Relaxed crystal structures

KClO2 (Cmcm), relaxed in r2SCAN:
{"group": "Cmcm", "cell": {"a": 6.148, "b": 6.329, "c": 7.337}, "sites": [["K", "4a", 0, 0, 0], ["Cl", "4c", 0, 0.4693, 0.25], ["O", "8g", 0.2071, 0.3231, 0.25]]}

KClO2 (P4/nmm), relaxed in r2SCAN:
{"group": "P4/nmm", "origin": 1, "cell": {"a": 7.24, "c": 6.908}, "sites": [["K", "2c", 0, 0.5, 0.9716], ["K", "2b", 0, 0, 0.5], ["Cl", "2a", 0, 0, 0], ["Cl", "2c", 0, 0.5, 0.5365], ["O", "8i", 0, 0.1617, 0.1233]]}

K3Tl3SnO8 (R-3m), relaxed in r2SCAN:
{"group": "R-3m", "cell": {"a": 6.73, "c": 18.758}, "sites": [["K", "9d", 0.5, 0, 0.5], ["Tl", "9e", 0.5, 0, 0], ["Sn", "3a", 0, 0, 0], ["O", "6c", 0, 0, 0.2702], ["O", "18h", 0.1523, 0.8477, 0.0604]]}

K3Tl3SnO8 (R-3m), relaxed in HSEsol:
{"group": "R-3m", "cell": {"a": 6.649, "c": 18.538}, "sites": [["K", "9d", 0.5, 0, 0.5], ["Tl", "9e", 0.5, 0, 0], ["Sn", "3a", 0, 0, 0], ["O", "6c", 0, 0, 0.2711], ["O", "18h", 0.1532, 0.8468, 0.0599]]}
